Relaxed structures from a DFT study of an O vacancy near the interface of amorphous HfO2 on amorphous InGa3Zn2O8

They can include metastable forms and reference structures, such as a clean host or a free molecule. Learned potentials proposed many of the starting structures, and made any amorphous part.

A periodic cell (Ga60Hf80In20O319Zn40, charge +1, net moment 1 μB), relaxed in HSE06:
519
Lattice="11 11 0 -11 11 0 0 0 25.96" pbc="T T T"
O -4.716 8.385 0.004
O 6.268 8.389 0.006
Ga 0.854 4.843 0.194
Ga 0.847 15.849 0.172
O 0.633 1.348 0.398
O 0.617 12.339 0.391
Ga -9.204 9.364 0.561
Ga 1.802 9.353 0.564
O 4.495 5.746 0.736
O -6.714 10.999 0.658
O 4.294 10.989 0.676
O 4.508 16.753 0.727
O 0.534 8.045 0.818
O 0.479 19.097 0.838
O -7.561 8.469 0.901
O 3.442 8.462 0.917
O -0.735 16.85 0.936
O -0.743 5.836 0.954
Zn -6.246 12.903 0.993
Zn 4.756 12.895 0.994
In -1.263 2.435 1.104
In -1.272 13.453 1.097
O -3.309 9.981 1.297
O 7.696 9.961 1.304
O 1.82 16.522 1.647
O 1.818 5.51 1.675
O -3.82 5.859 1.703
Zn 7.279 11.843 1.707
Zn -3.726 11.868 1.694
O -3.828 16.862 1.707
Zn -3.925 7.971 1.779
Zn 7.063 7.972 1.779
In -1.235 9.833 1.824
In 9.775 9.803 1.823
O -9.96 10.38 1.948
O 1.018 10.365 1.941
Ga -6.504 9.787 2.088
Ga 4.496 9.782 2.106
Ga -9.597 12.305 2.142
Ga 1.387 12.296 2.134
O -4.796 13.641 2.149
O 6.211 13.614 2.145
Zn -5.311 15.596 2.083
Zn 5.709 15.576 2.087
O -7.849 13.045 2.192
O 3.138 13.031 2.182
Ga 0.499 6.772 2.267
O -1.97 7.812 2.322
Ga 0.507 17.78 2.253
O -1.999 18.784 2.349
O 0.587 3.038 2.407
In 3.452 6.783 2.444
O 0.578 14.039 2.378
In 3.466 17.775 2.433
Ga -2.11 5.598 2.525
O -1.668 11.873 2.466
O 9.34 11.852 2.467
O -2.106 14.744 2.549
Ga -2.114 16.633 2.533
O -2.11 3.716 2.553
Zn 2.62 3.858 2.717
Zn 2.603 14.855 2.673
O -5.78 8.089 2.851
O 5.214 8.09 2.863
O -5.233 11.069 2.977
O 5.764 11.057 3.019
O 1.723 18.856 3.128
O 1.704 7.849 3.159
O 4.22 4.953 3.386
O 4.214 15.913 3.351
O -7.657 10.182 3.47
O 3.32 10.175 3.469
O -0.411 16.807 3.539
O -0.422 5.797 3.55
Zn -3.462 13.901 3.622
Zn 7.544 13.861 3.624
Ga -9.486 9.662 3.714
Ga 1.488 9.66 3.721
Zn -6.949 12.024 3.711
Zn 4.031 12.019 3.699
Ga 0.163 4.081 3.902
Ga 0.145 15.079 3.868
O -0.705 9.659 3.975
O -0.718 20.643 3.969
O -9.832 11.764 4.073
O 1.156 11.775 4.067
O -2.835 6.075 4.267
O -2.813 17.064 4.307
In -1.955 7.97 4.467
Ga -4.259 10.66 4.456
Ga 6.735 10.677 4.51
In -0.927 11.807 4.491
In 10.082 11.798 4.485
O 1.881 15.282 4.546
In -1.973 18.978 4.49
O 1.895 4.311 4.577
Ga -5.548 7.877 4.7
Ga 5.431 7.898 4.712
O -3.907 8.898 4.667
O 7.08 8.908 4.702
O 3.49 6.958 4.906
O -2.986 11.979 4.931
O 8.019 11.999 4.939
O 3.487 17.915 4.853
O -0.741 2.968 5.048
O -0.777 13.977 5.014
O -4.395 14.592 5.112
O 6.595 14.592 5.08
Ga 3.441 16.073 5.127
Ga 3.451 5.106 5.168
O 3.696 12.933 5.301
O -7.322 12.994 5.274
Ga -3.771 5.211 5.546
O 1.617 9.358 5.586
Ga -3.787 16.221 5.566
O 1.617 20.305 5.562
O -5.097 6.449 5.724
O 5.906 6.476 5.734
O -5.139 11.252 5.96
O 5.91 11.264 6.048
In 1.895 12.244 6.007
In -9.104 12.277 6
Ga 2.78 8.1 6.135
Ga 2.778 19.043 6.093
Zn -5.947 13.938 6.18
Zn 5.064 13.942 6.153
O -6.422 8.707 6.323
O -1.264 7.93 6.415
O 4.591 8.756 6.365
O -0.202 0.296 6.516
O -1.29 18.914 6.453
O -0.207 11.351 6.551
Zn 0.004 9.349 6.668
Ga -3.572 12.12 6.746
Zn 0.031 20.302 6.666
Ga -0.574 3.441 6.814
O 4.06 4.572 6.843
Ga 7.481 12.201 6.771
Ga -0.575 14.407 6.777
O 4.035 15.553 6.803
Ga -6.258 10.39 7.098
O -2.985 5.188 7.23
O -0.377 5.202 7.207
Ga 4.745 10.435 7.152
O 0.996 2.598 7.34
O 1.036 13.661 7.282
O -3.072 16.232 7.298
O -0.47 16.154 7.268
Zn -5.334 7.256 7.417
Zn 5.682 7.306 7.41
O -7.966 11.034 7.358
O 3.024 11.034 7.41
O -1.938 2.328 7.54
Ga -1.824 6.615 7.566
O -4.69 13.332 7.575
O -1.929 13.351 7.564
O 6.33 13.402 7.579
Ga -1.855 17.616 7.611
O 2.084 7.52 7.729
O 2.058 18.425 7.666
O -2.711 10.781 7.767
O 8.284 10.8 7.802
Ga 9.931 11.675 8.119
Zn 0.979 5.95 8.243
O -3.58 7.654 8.207
Ga -1.112 11.667 8.18
Zn 0.961 16.887 8.188
O 7.392 7.72 8.294
O -5.226 10.406 8.604
O 0.474 20.756 8.625
In -3.314 3.686 8.749
O 0.412 9.838 8.653
O 5.712 10.511 8.727
In -3.333 14.62 8.678
Ga 4.194 15.711 8.72
Ga 4.207 4.702 8.772
Ga -3.553 9.417 8.83
O -6.459 6.706 8.894
O 4.569 6.751 8.895
Ga 7.474 9.505 8.889
Ga -8.777 10.376 8.875
Ga 2.195 10.355 8.907
Zn 1.821 2.649 8.996
Zn 1.754 13.695 8.978
O -0.728 6.968 9.138
Zn 5.402 12.665 9.118
O -7.195 13.892 9.143
O 3.739 13.907 9.12
Zn -5.53 12.537 9.192
O -0.801 17.895 9.213
Ga 2.855 18.425 9.403
Ga 2.887 7.466 9.457
O -4.993 15.692 9.541
O 5.969 15.683 9.452
O 2.364 16.484 9.544
O 2.435 5.514 9.571
O -7.543 9.203 9.565
O 3.479 9.272 9.678
O 10.055 11.912 9.935
Ga -0.273 8.703 9.979
O -9.006 11.797 9.964
O 1.925 11.799 9.969
O -1.113 12.014 10.01
Ga -0.195 19.69 9.991
O -1.77 4.194 10.057
O -2.051 9.35 10.092
O -3.84 13.092 10.112
O 7.221 13.092 10.119
In -4.631 6.622 10.169
In 6.308 6.688 10.15
O 9.036 9.318 10.166
O -2.105 15.136 10.42
O -4.569 8.819 10.467
O 6.532 8.957 10.524
Ga -1.366 5.885 10.568
O 1.371 7.864 10.589
Ga -1.399 16.818 10.638
O 1.365 18.809 10.611
Ga -6.127 9.884 10.667
Ga 4.949 10.049 10.652
O 1.299 3.187 10.766
O -6.164 11.706 10.799
O 1.161 14.186 10.754
O 4.88 11.959 10.883
Ga -2.702 11.954 11.003
Ga 8.65 12.421 11.013
O -2.778 6.853 11.1
Zn 0.434 11.408 11.1
Zn -10.42 11.438 11.178
In -7.651 13.054 11.21
In 3.13 13.08 11.212
O -2.855 17.747 11.198
Ga 1.954 4.878 11.393
Ga 1.863 15.899 11.354
Ga 8.099 8.576 11.559
Ga -3.024 8.806 11.637
Zn -3.706 14.496 11.595
O 3.651 4.094 11.673
O 0.045 5.382 11.656
O 3.521 15.079 11.66
O -0.005 16.318 11.697
O 0.059 9.579 11.83
Zn 6.184 13.133 11.845
In -0.595 3.26 11.87
O -5.722 6.55 11.928
O 5.2 6.775 11.916
O 0.153 20.609 11.892
In -0.674 14.131 12.071
O -3.306 10.693 12.19
O -6.494 9.301 12.359
O 4.723 9.625 12.409
Ga 4.817 5.139 12.545
Ga 1.148 8.035 12.472
O 7.597 11.79 12.46
O -2.6 13.101 12.499
Ga 4.852 15.929 12.508
Ga 1.156 19.038 12.51
O -0.076 1.307 12.812
O 2.16 6.329 12.797
O 0.015 12.261 12.799
O 2.103 17.317 12.818
O -8.225 11.934 12.882
O 2.829 11.968 12.927
O 6.055 14.631 12.975
O -4.705 15.171 13.005
Zn -5.264 8.03 13.18
Zn 5.778 8.219 13.197
O 1.325 3.731 13.31
O -3.355 8.24 13.324
O 7.718 8.641 13.29
O -0.357 7.409 13.429
O 1.249 14.66 13.395
O -0.419 18.402 13.396
Zn -0.622 10.397 13.457
Zn 10.431 10.438 13.503
Zn -7.522 10.219 13.594
Zn 3.437 10.224 13.607
O -1.264 4.137 13.747
Hf 0.267 5.504 13.84
O -1.3 15.21 13.81
Hf 0.266 16.502 13.888
O 2.164 8.624 13.988
Hf 1.561 1.953 14.081
Hf -3.572 11.791 14.082
O 2.134 19.588 14.067
Hf 1.556 12.875 14.151
O 4.362 16.216 14.337
O 4.317 5.246 14.377
Hf 7.342 11.645 14.443
Zn -2.054 7.475 14.511
Zn -1.992 18.692 14.512
Hf 3.204 6.938 14.701
O -2.07 10.665 14.724
O -5.261 13.022 14.691
Hf 3.222 17.89 14.695
O 8.997 10.591 14.837
O 4.987 7.898 14.935
O 5.698 12.893 14.918
O -6.049 7.921 14.953
O 0.535 10.78 15.038
O -10.4 10.803 15.077
Hf 5.668 14.907 15.103
Hf -5.254 15.011 15.054
O 1.665 5.699 15.339
O -4.853 10.608 15.266
O -2.515 13.124 15.333
O 6.046 10.471 15.412
O 8.498 13.065 15.361
O 1.696 16.661 15.363
O -3.711 4.94 15.501
O 3.244 10.534 15.517
O -7.646 10.551 15.5
O -7.973 13.415 15.479
O -0.934 5.902 15.565
O 3.028 13.392 15.551
O -3.671 16.044 15.634
O -0.872 16.919 15.633
O 0.409 2.214 15.734
Hf -1.879 4.065 15.747
O 0.403 13.149 15.806
Hf -1.858 15.09 15.81
O -3.034 7.868 16.139
Hf -9.367 9.424 16.138
Hf -1.069 11.824 16.119
Hf -6.382 11.979 16.095
O -3.005 18.909 16.105
Hf 1.541 9.446 16.188
Hf 10.019 11.825 16.152
Hf 4.509 11.883 16.251
Hf -4.823 8.834 16.425
Hf 6.158 8.735 16.518
O 2.732 7.705 16.584
O 2.749 18.647 16.591
O -0.016 8.058 16.7
O 0.028 19.098 16.696
O -0.055 4.097 17.045
O -5.585 14.903 17.041
Hf 1.833 2.97 17.142
Hf 0.654 6.147 17.058
O 5.393 14.924 17.083
O -0.035 15.084 17.074
Hf 0.7 17.176 17.081
Hf 1.814 13.96 17.189
O -5.504 7.14 17.535
O -0.849 10.346 17.494
O 10.112 10.358 17.539
O 5.467 7.099 17.578
O -5.066 12.162 17.614
O -2.562 4.26 17.662
Hf -1.866 8.464 17.742
O 5.943 12.156 17.67
O -2.55 15.219 17.727
Hf -1.841 19.463 17.748
Hf -4.169 5.576 17.829
Hf -4.143 16.534 17.839
O -1.479 1.805 17.903
O -6.026 9.646 17.948
O -3.491 9.681 17.884
O 4.912 9.662 17.95
O -8.8 10.069 17.873
O 2.137 10.11 17.9
O -1.486 12.788 17.896
O 3.485 12.834 17.939
O -7.506 12.86 17.874
O 2.161 4.822 17.987
O 7.474 9.607 17.956
O 2.179 15.801 18.021
Hf -7.302 8.04 18.441
O 1.048 1.736 18.514
Hf 3.654 8.041 18.464
O 1.036 12.765 18.602
O -2.773 6.822 18.676
O -2.755 17.805 18.654
Hf -5.739 13.785 18.815
Hf -0.961 3.628 18.886
O -0.259 5.748 18.901
Hf 5.279 13.8 18.851
Hf -0.938 14.608 18.916
O -0.242 16.738 18.913
O 1.651 7.502 18.992
O 1.664 18.485 18.982
Hf -4.598 10.895 19.216
Hf 6.4 10.894 19.254
Hf -0.931 11.382 19.259
Hf 10.061 11.395 19.286
Hf -8.34 11.478 19.306
Hf 2.659 11.471 19.375
O -0.874 8.416 19.547
O -4.901 15.681 19.458
O 6.088 15.728 19.45
O -0.865 19.398 19.549
O 3.816 6.402 19.673
O 3.836 17.412 19.673
O -4.101 13.042 19.805
O 6.914 13.07 19.837
Hf 1.762 5.605 19.915
Hf 1.773 16.598 19.928
O -6.393 11.905 19.978
O 4.622 11.906 20.024
O -7.745 9.384 20.09
O 3.238 9.393 20.106
O -10.218 10.744 20.149
O -2.643 10.767 20.113
O 8.346 10.783 20.132
O -2.164 4.501 20.238
O 0.77 10.759 20.2
O 0.72 3.876 20.289
O 0.722 14.88 20.338
O -2.142 15.495 20.273
Hf -1.554 6.48 20.437
O -6.828 14.417 20.438
Hf -1.541 17.477 20.444
O -1.125 2.064 20.468
Hf 0.947 8.745 20.533
O -1.131 13.042 20.459
O 4.185 14.42 20.458
Hf 0.974 19.741 20.51
O -4.865 9.737 20.944
O 6.126 9.722 20.957
O -8.663 12.592 21.123
Hf 4.709 5.295 21.204
O 2.358 12.588 21.159
Hf 4.722 16.309 21.204
O 0.396 6.768 21.265
O -2.949 7.673 21.318
Hf -3.441 14.259 21.268
Hf 7.594 14.262 21.305
O 0.406 17.773 21.27
O -2.951 18.666 21.314
Hf 0.55 2.304 21.549
Hf 0.548 13.265 21.539
O 2.629 5.568 21.745
Hf -2.901 9.613 21.812
Hf 8.096 9.604 21.817
O 2.649 16.582 21.753
Hf -6.638 9.04 21.867
Hf 4.355 9.031 21.891
O -0.738 9.456 21.937
O -0.736 20.47 21.926
O -4.383 4.898 21.997
O -5.719 7.174 22.013
O 5.265 7.165 22.014
Hf -6.818 12.992 22.002
Hf 4.204 12.996 22.03
O -4.39 15.901 21.995
O 2.275 19.425 22.148
O 2.268 8.413 22.157
O -1.882 5.686 22.448
O -6.792 10.956 22.523
O 4.217 10.951 22.543
O -4.806 13.146 22.503
O 6.215 13.145 22.526
O -1.88 16.712 22.477
O -2.314 2.816 22.948
Hf -3.772 6.669 22.94
O -2.335 13.81 22.911
O -6.787 14.961 22.903
O 4.224 14.964 22.916
Hf -3.78 17.67 22.945
O 0.462 3.483 23.139
Hf 1.614 6.742 23.083
O 0.456 14.449 23.132
Hf 1.623 17.758 23.08
O 0.413 0.938 23.241
O 0.422 11.919 23.245
O -3.807 8.695 23.488
O 7.166 8.703 23.477
O -2.331 10.739 23.495
O 8.662 10.736 23.49
Hf -0.345 10.136 23.746
Hf -0.346 21.146 23.736
Hf -1.352 15.353 23.844
Hf -1.364 4.387 23.884
O 0.315 8.19 23.97
O -6.732 8.926 24.013
O 4.257 8.916 24.025
O -7.851 12.708 24.017
O 3.159 12.702 24.038
O 0.327 19.203 23.968
O 3.093 6.353 24.404
Hf -3.918 13.215 24.398
Hf 7.091 13.208 24.423
O 3.094 17.361 24.41
O 0.298 5.785 24.523
O -5.218 5.968 24.463
O 5.776 5.96 24.472
O 0.294 16.785 24.499
Hf -7.086 10.861 24.56
Hf 3.92 10.854 24.576
Hf 1.255 2.181 24.676
O -2.515 6.561 24.71
O -4.928 11.312 24.683
O 6.072 11.31 24.702
Hf 1.258 13.171 24.676
O -2.552 17.631 24.731
Hf 4.126 4.482 24.784
Hf 4.127 15.488 24.794
O -9.081 10.3 24.965
O 1.922 10.293 24.974
O -2.988 14.954 25.017
O -2.991 3.939 25.055
Hf 7.487 9.94 25.14
Hf -3.514 9.95 25.139
Hf -0.817 7.355 25.407
Hf 4.621 7.45 25.363
Hf -6.373 7.461 25.352
O -5.594 14.009 25.402
O 5.405 14.012 25.414
Hf -0.821 18.355 25.386
O -0.342 3.494 25.536
O 2.317 3.821 25.475
O -1.402 9.408 25.512
O -0.345 14.496 25.524
O 2.312 14.821 25.469
O -1.408 20.414 25.498
Zn -3.803 5.501 25.801
Zn -3.787 16.502 25.803
O -2.802 12.331 25.888
O 8.208 12.308 25.897
